Relaxed crystal structures

CeThO4 (P4/mmm), relaxed in r2SCAN+rVV10:
{"group": "P4/mmm", "cell": {"a": 3.895, "c": 5.507}, "sites": [["Ce", "1a", 0, 0, 0], ["Th", "1d", 0.5, 0.5, 0.5], ["O", "4i", 0, 0.5, 0.2455]]}

LaPaO4 (P4/mmm), relaxed in r2SCAN+rVV10:
{"group": "P4/mmm", "cell": {"a": 3.851, "c": 5.627}, "sites": [["La", "1a", 0, 0, 0], ["Pa", "1d", 0.5, 0.5, 0.5], ["O", "4i", 0, 0.5, 0.2733]]}

AcPaO4 (R-3m), relaxed in r2SCAN+rVV10:
{"group": "R-3m", "cell": {"a": 3.981, "c": 19.378}, "sites": [["Pa", "3a", 0, 0, 0], ["Ac", "3b", 0, 0, 0.5], ["O", "6c", 0, 0, 0.1118], ["O", "6c", 0, 0, 0.3638]]}

AcPaO4 (R-3m), relaxed in r2SCAN+rVV10:
{"group": "R-3m", "cell": {"a": 4.01, "c": 39.129}, "sites": [["Ac", "6c", 0, 0, 0.3753], ["Pa", "6c", 0, 0, 0.1279], ["O", "6c", 0, 0, 0.0766], ["O", "6c", 0, 0, 0.1848], ["O", "6c", 0, 0, 0.3102], ["O", "6c", 0, 0, 0.4503]]}

YbUO4 (R-3m), relaxed in r2SCAN+rVV10:
{"group": "R-3m", "cell": {"a": 3.832, "c": 17.609}, "sites": [["U", "3a", 0, 0, 0], ["Yb", "3b", 0, 0, 0.5], ["O", "6c", 0, 0, 0.1185], ["O", "6c", 0, 0, 0.3683]]}

CeThO4 (R-3m), relaxed in r2SCAN+rVV10:
{"group": "R-3m", "cell": {"a": 3.857, "c": 58.154}, "sites": [["Th", "3a", 0, 0, 0], ["Th", "6c", 0, 0, 0.2766], ["Ce", "3b", 0, 0, 0.5], ["Ce", "6c", 0, 0, 0.1136], ["O", "6c", 0, 0, 0.3188], ["O", "6c", 0, 0, 0.0422], ["O", "6c", 0, 0, 0.4045], ["O", "6c", 0, 0, 0.2322], ["O", "6c", 0, 0, 0.4605], ["O", "6c", 0, 0, 0.153]]}

AcPaO4 (Cmc21), relaxed in r2SCAN+rVV10:
{"group": "Cmc2_1", "cell": {"a": 4.298, "b": 16.295, "c": 5.764}, "sites": [["Ac", "4a", 0, 0.1832, 0.16], ["Pa", "4a", 0, 0.4133, 0.2006], ["O", "4a", 0, 0.3029, 0.4129], ["O", "4a", 0, 0.323, 0.9272], ["O", "4a", 0, 0.4641, 0.552], ["O", "4a", 0, 0.9004, 0.2224]]}

AcTaO4 (Cmc21), relaxed in r2SCAN+rVV10:
{"group": "Cmc2_1", "cell": {"a": 4.002, "b": 14.577, "c": 5.787}, "sites": [["Ac", "4a", 0, 0.1611, 0.17], ["Ta", "4a", 0, 0.4137, 0.2106], ["O", "4a", 0, 0.3025, 0.4104], ["O", "4a", 0, 0.3366, 0.9496], ["O", "4a", 0, 0.4693, 0.5479], ["O", "4a", 0, 0.919, 0.2346]]}

YPaO4 (I41/amd), relaxed in r2SCAN+rVV10:
{"group": "I4_1/amd", "origin": 2, "cell": {"a": 5.353, "c": 10.688}, "sites": [["Y", "4a", 0, 0.75, 0.125], ["Pa", "4b", 0, 0.25, 0.375], ["O", "16f", 0.2598, 0, 0]]}
